Relaxed point defects in LiGe3SbTe5 (R3m)

Each is one defect in a periodic cell, named by the atoms that it adds and removes. Nearby atoms may have rearranged, and its site needn't be the most stable one. Unless it was free, the lattice is the bulk crystal's, which may come from another functional.

Sb in place of one Ge atom (Ge47Li16Sb17Te80, charge +1), relaxed in r2SCAN+rVV10:
160
Lattice="-16.8858 0 0 -8.4429 -14.6235 0 -8.4429 4.8745 17.7205" pbc="T T T"
Li -18.999 -10.971 0.024
Li -14.774 -10.971 0.022
Li -10.553 -10.966 0.007
Li -6.335 -10.964 0.007
Li -16.888 -7.313 0.024
Li -12.661 -7.31 0.021
Li -8.446 -7.309 0.017
Li -4.232 -7.309 0.019
Li -14.772 -3.66 0.008
Li -10.552 -3.66 0.019
Li -6.339 -3.659 0.018
Li -2.119 -3.659 0.008
Li -12.663 -0.006 0.009
Li -8.445 -0.009 0.02
Li -4.226 -0.009 0.007
Te -23.23 -13.374 1.888
Te -18.998 -13.367 1.9
Te -14.783 -13.367 1.898
Te -10.546 -13.377 1.884
Te -21.11 -9.714 1.9
Te -16.89 -9.713 1.903
Te -12.67 -9.715 1.896
Te -8.448 -9.714 1.898
Te -19.002 -6.061 1.901
Te -14.782 -6.058 1.899
Te -10.559 -6.058 1.898
Te -6.338 -6.058 1.898
Te -16.891 -2.395 1.89
Te -12.669 -2.402 1.898
Te -8.449 -2.403 1.899
Te -4.227 -2.403 1.899
Ge -25.371 -12.178 3.377
Ge -21.166 -12.191 3.352
Ge -16.926 -12.181 3.383
Ge -12.684 -12.193 3.351
Ge -23.262 -8.52 3.385
Ge -19.04 -8.522 3.385
Ge -14.811 -8.522 3.383
Ge -10.592 -8.521 3.383
Ge -21.154 -4.868 3.386
Ge -12.702 -4.868 3.383
Ge -8.485 -4.868 3.383
Ge -16.93 -4.846 3.357
Ge -19.04 -1.215 3.381
Ge -14.815 -1.215 3.381
Ge -10.594 -1.216 3.385
Ge -6.376 -1.217 3.384
Te -23.222 -10.952 5.413
Te -19.073 -10.998 5.388
Te -14.7 -10.99 5.382
Te -10.546 -10.954 5.411
Te -21.11 -7.291 5.418
Te -12.657 -7.291 5.416
Te -8.441 -7.295 5.411
Te -16.881 -7.215 5.387
Te -18.995 -3.63 5.411
Te -14.772 -3.631 5.412
Te -10.552 -3.639 5.41
Te -6.33 -3.638 5.409
Te -16.883 0.018 5.415
Te -12.666 0.011 5.414
Te -8.439 0.01 5.42
Te -4.214 0.01 5.412
Ge -25.371 -9.758 6.882
Sb -16.933 -9.758 6.925
Ge -21.194 -9.739 6.909
Ge -12.67 -9.743 6.9
Ge -23.264 -6.096 6.887
Ge -19.067 -6.071 6.903
Ge -14.789 -6.072 6.903
Ge -10.591 -6.098 6.889
Ge -21.146 -2.443 6.882
Ge -16.929 -2.436 6.893
Ge -12.708 -2.44 6.882
Ge -8.484 -2.449 6.887
Ge -19.034 1.209 6.893
Ge -14.822 1.21 6.895
Ge -10.603 1.162 6.914
Ge -6.362 1.17 6.908
Te -27.411 -8.521 8.939
Te -23.2 -8.52 8.94
Te -25.304 -4.868 8.94
Te -21.085 -4.866 8.941
Te -16.858 -4.864 8.938
Te -12.635 -4.866 8.939
Te -23.193 -1.215 8.94
Te -18.972 -1.211 8.935
Te -14.748 -1.211 8.935
Te -10.527 -1.217 8.941
Te -21.078 2.445 8.938
Te -16.859 2.445 8.935
Te -12.639 2.446 8.939
Te -19 -8.501 8.966
Te -14.728 -8.509 8.957
Te -8.416 2.414 8.961
Ge -27.444 -10.967 10.431
Ge -23.227 -10.969 10.432
Ge -19.018 -10.971 10.446
Ge -14.767 -10.97 10.442
Ge -25.341 -7.303 10.435
Ge -16.891 -7.291 10.446
Ge -23.231 -3.658 10.433
Ge -10.556 -3.662 10.435
Ge -19 -3.648 10.433
Ge -14.782 -3.648 10.431
Ge -21.109 0.004 10.432
Ge -16.892 0.002 10.423
Ge -12.675 0.004 10.431
Ge -21.171 -7.278 10.458
Ge -12.628 -7.282 10.453
Ge -8.449 -0.062 10.462
Te -29.513 -9.761 12.425
Te -25.295 -9.762 12.421
Te -21.075 -9.76 12.424
Te -16.854 -9.762 12.425
Te -27.403 -6.103 12.419
Te -23.191 -6.102 12.419
Te -18.966 -6.105 12.424
Te -14.738 -6.103 12.425
Te -25.297 -2.451 12.417
Te -21.076 -2.45 12.422
Te -16.852 -2.449 12.421
Te -12.631 -2.449 12.422
Te -23.185 1.204 12.423
Te -18.963 1.207 12.421
Te -14.744 1.205 12.421
Te -10.522 1.204 12.424
Sb -27.424 -8.54 14.237
Sb -23.204 -8.539 14.236
Sb -18.983 -8.53 14.236
Sb -14.759 -8.533 14.235
Sb -21.089 -4.873 14.237
Sb -16.874 -4.871 14.232
Sb -12.654 -4.874 14.238
Sb -23.199 -1.217 14.237
Sb -18.981 -1.22 14.23
Sb -14.764 -1.219 14.231
Sb -10.545 -1.218 14.237
Sb -21.09 2.432 14.23
Sb -16.871 2.434 14.232
Sb -12.654 2.435 14.23
Sb -8.427 2.434 14.237
Sb -25.319 -4.879 14.265
Te -29.515 -7.335 16.123
Te -25.301 -7.33 16.119
Te -21.084 -7.334 16.124
Te -16.857 -7.334 16.122
Te -27.408 -3.683 16.122
Te -23.197 -3.683 16.12
Te -18.974 -3.68 16.122
Te -14.744 -3.68 16.121
Te -25.303 -0.031 16.125
Te -21.081 -0.03 16.12
Te -16.86 -0.024 16.122
Te -12.638 -0.029 16.122
Te -23.189 3.628 16.124
Te -18.968 3.635 16.122
Te -14.752 3.635 16.122
Te -10.529 3.628 16.124
Li -8.445 4.871 17.703
